Relaxed structures: P63/mmc Mg(0001) on P41212 SiO2(001)

15 cells of Mg(0001) on 5 of SiO2(001), with [25-70] along [120]; the film is strained by −0.3% and −4.0% in the plane and +1.1% along its normal. The learned potential PET-MAD placed the film on the substrate, for up to three pairs of terminations. DFT then relaxed up to 6 Å on each side of the interface, with the rest of the substrate held and the rest of the film rigid, and the same atoms of each slab alone.

The interface (Mg75O110Si55), relaxed in r2SCAN+rVV10:
240
Lattice="4.9536 9.9073 0 -9.9073 4.9536 0 0 0 43.2" pbc="T T F"
O -0.788 1.311 6.525
O -5.742 6.264 6.525
O -0.788 6.264 6.525
O -5.742 11.218 6.525
O -0.788 11.218 6.525
Si -9.432 5.897 7.269
Si -4.478 5.897 7.269
Si 0.475 5.897 7.269
Si -4.478 10.851 7.269
Si 0.475 10.851 7.269
O -8.805 4.433 7.436
O -3.851 4.433 7.436
O 1.103 4.433 7.436
O -3.851 9.386 7.436
O 1.103 9.386 7.436
O -3.611 1.916 8.205
O -8.564 6.87 8.205
O -3.611 6.87 8.205
O 1.343 6.87 8.205
O -3.611 11.824 8.205
Si -3.424 3.457 8.655
Si 1.529 3.457 8.655
Si -3.424 8.41 8.655
Si 1.529 8.41 8.655
Si -3.424 13.364 8.655
O -6.844 3.668 9.092
O -1.89 3.668 9.092
O -6.844 8.622 9.092
O -1.89 8.622 9.092
O 3.064 8.622 9.092
O -4.367 3.775 9.934
O 0.586 3.775 9.934
O -4.367 8.728 9.934
O 0.586 8.728 9.934
O -4.367 13.682 9.934
Si -5.907 3.99 10.367
Si -0.954 3.99 10.367
Si -5.907 8.944 10.367
Si -0.954 8.944 10.367
Si 4 8.944 10.367
O -6.117 5.529 10.806
O -1.163 5.529 10.806
O -6.117 10.483 10.806
O -1.163 10.483 10.806
O 3.79 10.483 10.806
O -1.302 3.046 11.625
O -6.256 7.999 11.625
O -1.303 7.999 11.625
O 3.651 7.999 11.625
O -1.303 12.953 11.625
Si -1.513 1.512 12.075
Si -6.466 6.466 12.075
Si -1.513 6.466 12.075
Si -6.466 11.42 12.075
Si -1.513 11.42 12.075
O -7.999 6.256 12.525
O -3.046 6.256 12.525
O 1.908 6.256 12.525
O -3.046 11.21 12.525
O 1.908 11.21 12.525
O -0.569 1.174 13.339
O -5.523 6.128 13.339
O -0.569 6.128 13.339
O -5.523 11.082 13.339
O -0.569 11.082 13.339
Si -8.943 5.918 13.789
Si -3.989 5.918 13.789
Si 0.964 5.918 13.789
Si -3.989 10.872 13.789
Si 0.964 10.872 13.789
O -8.733 4.385 14.239
O -3.779 4.385 14.239
O 1.174 4.385 14.239
O -3.779 9.338 14.239
O 1.174 9.338 14.239
O -3.651 1.908 15.053
O -8.605 6.862 15.053
O -3.651 6.862 15.053
O 1.302 6.862 15.053
O -3.651 11.815 15.053
Si -3.441 3.441 15.503
Si 1.512 3.441 15.503
Si -3.441 8.395 15.503
Si 1.513 8.395 15.503
Si -3.441 13.348 15.503
O -6.862 3.651 15.953
O -1.908 3.651 15.953
O -6.862 8.605 15.953
O -1.908 8.605 15.953
O 3.046 8.605 15.953
O -4.385 3.779 16.767
O 0.569 3.779 16.767
O -4.385 8.733 16.767
O 0.569 8.733 16.767
O -4.385 13.687 16.767
Si -5.918 3.989 17.217
Si -0.964 3.989 17.217
Si -5.918 8.943 17.217
Si -0.964 8.943 17.217
Si 3.989 8.943 17.217
O -6.128 5.523 17.667
O -1.174 5.523 17.667
O -6.128 10.476 17.667
O -1.174 10.476 17.667
O 3.779 10.476 17.667
O -1.302 3.046 18.481
O -6.256 7.999 18.481
O -1.303 7.999 18.481
O 3.651 7.999 18.481
O -1.303 12.953 18.481
Si -1.513 1.512 18.93
Si -6.466 6.466 18.93
Si -1.513 6.466 18.93
Si -6.466 11.42 18.93
Si -1.513 11.42 18.93
O -8.021 6.254 19.306
O -3.062 11.232 19.325
O -3.055 6.349 19.412
O 1.913 6.276 19.412
O 1.897 11.263 19.381
O -0.585 1.156 20.192
O -5.544 6.05 20.183
O -0.576 6.085 20.187
O -5.519 11.064 20.193
O -0.58 11.135 20.221
Si -8.948 5.844 20.558
Si -4.004 5.923 20.642
Si -3.976 10.835 20.585
Si 0.957 5.922 20.667
Si 0.966 10.936 20.658
O -3.703 9.286 20.947
O -3.812 14.186 20.908
O -3.601 4.426 21.075
O 1.21 4.382 21.096
O 1.17 9.391 21.061
O -8.558 6.765 21.821
O -3.607 1.978 21.927
O 1.218 6.908 21.925
O -3.602 11.725 21.891
O -3.863 6.872 21.96
Si 1.642 3.339 22.247
Si -3.447 13.32 22.222
Si -3.42 8.401 22.26
Si -3.352 3.512 22.384
Si 1.439 8.464 22.354
O -6.876 3.732 22.626
O -6.699 8.463 22.595
O -1.872 8.389 22.656
O 2.961 8.688 22.828
O -1.866 3.772 22.985
O -4.449 13.642 23.441
O -4.458 3.958 23.516
O -4.328 9.026 23.509
O 0.775 3.614 23.596
O 0.44 8.889 23.565
Si -5.786 8.165 23.946
Si -6.002 3.287 23.968
Si 3.978 8.185 24.024
Si -1.006 8.215 24.073
Si -0.813 3.346 24.203
Mg -4.696 5.69 24.795
Mg -3.371 10.584 24.798
O -6.292 4.496 25.129
O -6.505 9.149 25.124
O -1.879 9.271 25.069
O 3.811 9.279 25.315
O -0.564 4.571 25.35
Mg 1.408 3.724 25.696
Mg -6.596 11.072 25.723
Mg -0.753 1.278 25.847
Mg 0.082 6.458 25.829
Mg -7.534 5.676 26.179
Mg 2.028 9.009 26.236
Mg -2.757 7.654 26.305
Mg -3.73 2.115 26.354
Mg -2.215 4.617 26.481
Mg -1.755 12.816 26.475
Mg -4.673 13.27 26.515
Mg -0.785 9.969 26.55
Mg -5.676 8.147 26.708
Mg 0.964 2.089 28.579
Mg 1.956 7.264 28.693
Mg -2.003 2.694 28.893
Mg -4.947 3.417 28.932
Mg -0.076 5.019 28.927
Mg -0.982 7.976 28.903
Mg -5.035 11.569 28.899
Mg -8.002 4.083 28.971
Mg -3.032 5.782 29.027
Mg -6.002 6.331 28.974
Mg -3.945 8.735 28.962
Mg -7.044 9.349 29.036
Mg 3.896 9.642 28.99
Mg 0.983 10.292 28.976
Mg -2.023 11.037 29.008
Mg -0.775 1.497 31.532
Mg -3.747 2.157 31.532
Mg 1.207 3.809 31.532
Mg -1.766 4.469 31.532
Mg -4.738 5.13 31.532
Mg -7.71 5.79 31.532
Mg 0.216 6.781 31.532
Mg -2.756 7.441 31.532
Mg -5.728 8.102 31.532
Mg 2.197 9.092 31.532
Mg -0.775 9.753 31.532
Mg -3.747 10.414 31.532
Mg -6.719 11.074 31.532
Mg -1.766 12.725 31.532
Mg -4.738 13.386 31.532
Mg 0.931 2.064 34.151
Mg -2.041 2.725 34.151
Mg -5.013 3.385 34.151
Mg -7.985 4.046 34.151
Mg -0.059 5.036 34.151
Mg -3.032 5.697 34.151
Mg -6.004 6.357 34.151
Mg 1.922 7.348 34.151
Mg -1.05 8.009 34.151
Mg -4.022 8.669 34.151
Mg -6.994 9.33 34.151
Mg 3.904 9.66 34.151
Mg 0.931 10.32 34.151
Mg -2.041 10.981 34.151
Mg -5.013 11.641 34.151
Mg -0.776 1.497 36.793
Mg -3.748 2.157 36.793
Mg 1.206 3.808 36.793
Mg -1.767 4.469 36.793
Mg -4.739 5.129 36.793
Mg -7.711 5.79 36.793
Mg 0.215 6.78 36.793
Mg -2.757 7.441 36.793
Mg -5.73 8.101 36.793
Mg 2.196 9.092 36.793
Mg -0.776 9.753 36.793
Mg -3.748 10.413 36.793
Mg -6.72 11.074 36.793
Mg -1.767 12.725 36.793
Mg -4.739 13.385 36.793

The strained slab of P63/mmc Mg(0001) alone (Mg75), relaxed in r2SCAN+rVV10:
75
Lattice="4.9536 9.9073 0 -9.9073 4.9536 0 0 0 24" pbc="T T F"
Mg -0.827 1.696 6.745
Mg -3.802 2.356 6.748
Mg 1.155 4.01 6.749
Mg -7.76 5.988 6.739
Mg 3.138 6.321 6.749
Mg 0.165 6.98 6.747
Mg -5.781 8.301 6.748
Mg 2.141 9.293 6.747
Mg -0.829 9.948 6.748
Mg -3.798 10.613 6.748
Mg -1.819 12.922 6.747
Mg -4.793 13.585 6.745
Mg -1.817 4.671 6.751
Mg -4.79 5.325 6.75
Mg -2.81 7.64 6.751
Mg 0.917 2.277 9.382
Mg -2.057 2.936 9.388
Mg -5.03 3.595 9.39
Mg -8.001 4.26 9.386
Mg -0.079 5.25 9.389
Mg -3.054 5.909 9.389
Mg -6.018 6.569 9.386
Mg 1.904 7.561 9.387
Mg -1.07 8.22 9.388
Mg -4.042 8.885 9.389
Mg -7.011 9.543 9.389
Mg 3.882 9.874 9.386
Mg 0.91 10.532 9.387
Mg -2.06 11.194 9.386
Mg -5.031 11.859 9.389
Mg -0.818 1.699 12
Mg -3.79 2.359 12
Mg 1.164 4.011 12
Mg -1.808 4.671 12
Mg -4.781 5.332 12
Mg -7.753 5.992 12
Mg 3.145 6.322 12
Mg 0.173 6.983 12
Mg -2.799 7.643 12
Mg -5.771 8.304 12
Mg 2.154 9.295 12
Mg -0.818 9.955 12
Mg -3.79 10.616 12
Mg -1.808 12.927 12
Mg -4.781 13.588 12
Mg 0.888 2.266 14.619
Mg -2.084 2.927 14.619
Mg -5.056 3.587 14.619
Mg -8.028 4.248 14.619
Mg -0.102 5.239 14.619
Mg -3.074 5.899 14.619
Mg -6.047 6.56 14.619
Mg 1.879 7.55 14.619
Mg -1.093 8.211 14.619
Mg -4.065 8.871 14.619
Mg -7.037 9.532 14.619
Mg 3.861 9.862 14.619
Mg 0.888 10.522 14.619
Mg -2.084 11.183 14.619
Mg -5.056 11.844 14.619
Mg -0.819 1.699 17.261
Mg -3.791 2.359 17.261
Mg 1.163 4.01 17.261
Mg -1.81 4.671 17.261
Mg -4.782 5.331 17.261
Mg -7.754 5.992 17.261
Mg 3.144 6.322 17.261
Mg 0.172 6.983 17.261
Mg -2.8 7.643 17.261
Mg -5.772 8.304 17.261
Mg 2.154 9.294 17.261
Mg -0.819 9.955 17.261
Mg -3.791 10.615 17.261
Mg -1.81 12.927 17.261
Mg -4.782 13.587 17.261

The interface (Mg75O110Si55), relaxed in r2SCAN+rVV10:
240
Lattice="4.9536 9.9073 0 -9.9073 4.9536 0 0 0 44.8" pbc="T T F"
O -1.911 1.301 7.109
O -6.865 6.255 7.109
O -1.911 6.255 7.109
O 3.043 6.255 7.109
O -1.911 11.208 7.109
Si -8.001 5.896 8.035
Si -3.047 5.896 8.035
Si 1.906 5.896 8.035
Si -3.047 10.85 8.035
Si 1.906 10.85 8.035
O -8.646 4.457 8.334
O -3.693 4.457 8.334
O 1.261 4.457 8.334
O -3.693 9.41 8.334
O 1.261 9.41 8.334
O -3.732 1.936 9.106
O -8.686 6.889 9.106
O -3.732 6.889 9.106
O 1.221 6.889 9.106
O -3.732 11.843 9.106
Si -3.45 3.454 9.581
Si 1.504 3.454 9.581
Si -3.45 8.407 9.581
Si 1.504 8.407 9.581
Si -3.45 13.361 9.581
O -6.868 3.633 10.054
O -1.915 3.633 10.054
O -6.868 8.587 10.054
O -1.915 8.587 10.054
O 3.039 8.587 10.054
O -4.394 3.786 10.842
O 0.56 3.786 10.842
O -4.394 8.74 10.842
O 0.56 8.74 10.842
O -4.394 13.693 10.842
Si -5.921 3.989 11.309
Si -0.968 3.989 11.309
Si -5.922 8.943 11.309
Si -0.968 8.943 11.309
Si 3.986 8.942 11.309
O -6.139 5.525 11.752
O -1.185 5.525 11.752
O -6.139 10.479 11.752
O -1.185 10.478 11.752
O 3.769 10.479 11.752
O -1.302 3.046 12.574
O -6.256 7.999 12.574
O -1.303 7.999 12.574
O 3.651 7.999 12.574
O -1.303 12.953 12.574
Si -1.513 1.512 13.024
Si -6.466 6.466 13.024
Si -1.513 6.466 13.024
Si -6.466 11.42 13.024
Si -1.513 11.42 13.024
O -7.999 6.256 13.473
O -3.046 6.256 13.473
O 1.908 6.256 13.473
O -3.046 11.21 13.473
O 1.908 11.21 13.473
O -0.569 1.174 14.287
O -5.523 6.128 14.287
O -0.569 6.128 14.287
O -5.523 11.082 14.287
O -0.569 11.082 14.287
Si -8.943 5.918 14.737
Si -3.989 5.918 14.737
Si 0.964 5.918 14.737
Si -3.989 10.872 14.737
Si 0.964 10.872 14.737
O -8.733 4.385 15.187
O -3.779 4.385 15.187
O 1.174 4.385 15.187
O -3.779 9.338 15.187
O 1.174 9.338 15.187
O -3.651 1.908 16.001
O -8.605 6.862 16.001
O -3.651 6.862 16.001
O 1.302 6.862 16.001
O -3.651 11.815 16.001
Si -3.441 3.441 16.451
Si 1.512 3.441 16.451
Si -3.441 8.395 16.451
Si 1.513 8.395 16.451
Si -3.441 13.348 16.451
O -6.862 3.651 16.901
O -1.908 3.651 16.901
O -6.862 8.605 16.901
O -1.908 8.605 16.901
O 3.046 8.605 16.901
O -4.385 3.779 17.715
O 0.569 3.779 17.715
O -4.385 8.733 17.715
O 0.569 8.733 17.715
O -4.385 13.687 17.715
Si -5.918 3.989 18.165
Si -0.964 3.989 18.165
Si -5.918 8.943 18.165
Si -0.964 8.943 18.165
Si 3.989 8.943 18.165
O -6.128 5.523 18.615
O -1.174 5.523 18.615
O -6.128 10.476 18.615
O -1.174 10.476 18.615
O 3.779 10.476 18.615
O -1.302 3.046 19.429
O -6.256 7.999 19.429
O -1.303 7.999 19.429
O 3.651 7.999 19.429
O -1.303 12.953 19.429
Si -1.513 1.512 19.879
Si -6.466 6.466 19.879
Si -1.513 6.466 19.879
Si -6.466 11.42 19.879
Si -1.513 11.42 19.879
O -3.077 11.186 20.205
O -3.043 6.243 20.303
O 1.899 6.328 20.322
O 1.877 11.271 20.253
O -7.962 6.188 20.476
O -0.589 1.128 21.139
O -5.488 6.082 21.118
O -5.519 10.976 21.119
O -0.571 6.134 21.155
O -0.619 11.124 21.169
Si -3.954 10.741 21.478
Si 0.936 10.858 21.49
Si -3.957 5.846 21.572
Si 0.97 5.932 21.573
Si -8.994 5.882 21.699
O 1.083 9.258 21.702
O -3.604 9.214 21.878
O -3.663 4.307 21.978
O 1.255 4.395 21.954
O -3.931 14.291 22.313
O -3.564 11.67 22.727
O -3.614 6.776 22.847
O 1.315 11.703 22.808
O -8.78 6.913 22.936
O 1.313 6.873 22.874
Si 1.495 8.495 23.053
Si -3.352 8.329 23.222
Si -3.454 3.343 23.27
Si 1.479 3.496 23.278
O 3.022 8.879 23.392
Si -3.616 13.125 23.396
O -6.899 8.519 23.765
O -1.855 8.456 23.81
O -1.946 3.436 23.855
O -2.182 13.376 24.053
O 0.606 8.982 24.296
O -4.547 3.743 24.379
O -4.372 8.821 24.358
O 0.522 4.129 24.453
O -4.795 12.955 24.548
Si 3.679 8.898 24.9
Si -5.882 9.038 24.964
Si -6.006 4.085 25.082
Si -0.816 8.687 25.073
Si -1.01 3.838 25.151
Mg 1.271 6.176 25.716
O 2.822 7.694 25.781
O -0.49 7.212 25.86
Mg -5.379 11.525 26.02
O -0.756 2.487 26.132
O -5.933 7.866 26.174
O -1.029 12.891 26.38
Mg -0.054 0.631 26.612
Mg -6.944 6.2 26.565
Mg -1.786 5.676 26.817
Mg -0.386 11.036 26.837
Mg -4.237 7.3 27.198
Mg -2.392 2.266 27.348
Mg 2.132 8.968 27.323
Mg -2.824 13.054 27.323
Mg 0.517 3.433 27.515
Mg -4.702 4.209 27.511
Mg -0.946 8.256 27.644
Mg -6.568 9.222 27.579
Mg -3.371 10.125 27.56
Mg -8.357 5.298 29.416
Mg -0.122 5.338 29.766
Mg -5.455 6.169 29.828
Mg 2.857 6.278 29.774
Mg 1.172 11.172 29.761
Mg -3.002 4.221 29.886
Mg -2.49 7.205 29.892
Mg 3.61 9.265 29.89
Mg -1.711 10.215 29.944
Mg -4.113 12.14 29.887
Mg -0.753 2.268 30.032
Mg 0.647 8.223 30.035
Mg -4.78 9.148 30.004
Mg -6.103 3.249 30.054
Mg -7.746 8.186 30.076
Mg -0.193 0.525 32.522
Mg -2.505 2.507 32.522
Mg 0.468 3.498 32.522
Mg -4.816 4.488 32.522
Mg -1.844 5.479 32.522
Mg -7.128 6.47 32.522
Mg 1.128 6.47 32.522
Mg -4.156 7.46 32.522
Mg -1.183 8.451 32.522
Mg -6.467 9.442 32.522
Mg 1.789 9.442 32.522
Mg -3.495 10.433 32.522
Mg -0.523 11.423 32.522
Mg -5.807 12.414 32.522
Mg -2.835 13.405 32.522
Mg -0.76 2.232 35.141
Mg -6.044 3.222 35.141
Mg -3.072 4.213 35.141
Mg -8.356 5.204 35.141
Mg -0.1 5.204 35.141
Mg -5.384 6.194 35.141
Mg 2.873 6.194 35.141
Mg -2.411 7.185 35.141
Mg -7.695 8.176 35.141
Mg 0.561 8.176 35.141
Mg -4.723 9.167 35.141
Mg 3.533 9.167 35.141
Mg -1.751 10.158 35.141
Mg 1.221 11.148 35.141
Mg -4.063 12.139 35.141
Mg -0.193 0.524 37.782
Mg -2.504 2.506 37.782
Mg 0.468 3.497 37.782
Mg -4.816 4.487 37.782
Mg -1.844 5.478 37.782
Mg -7.128 6.469 37.782
Mg 1.128 6.469 37.782
Mg -4.156 7.459 37.782
Mg -1.183 8.45 37.782
Mg -6.467 9.441 37.782
Mg 1.789 9.441 37.782
Mg -3.495 10.432 37.782
Mg -0.523 11.422 37.782
Mg -5.807 12.413 37.782
Mg -2.834 13.404 37.782
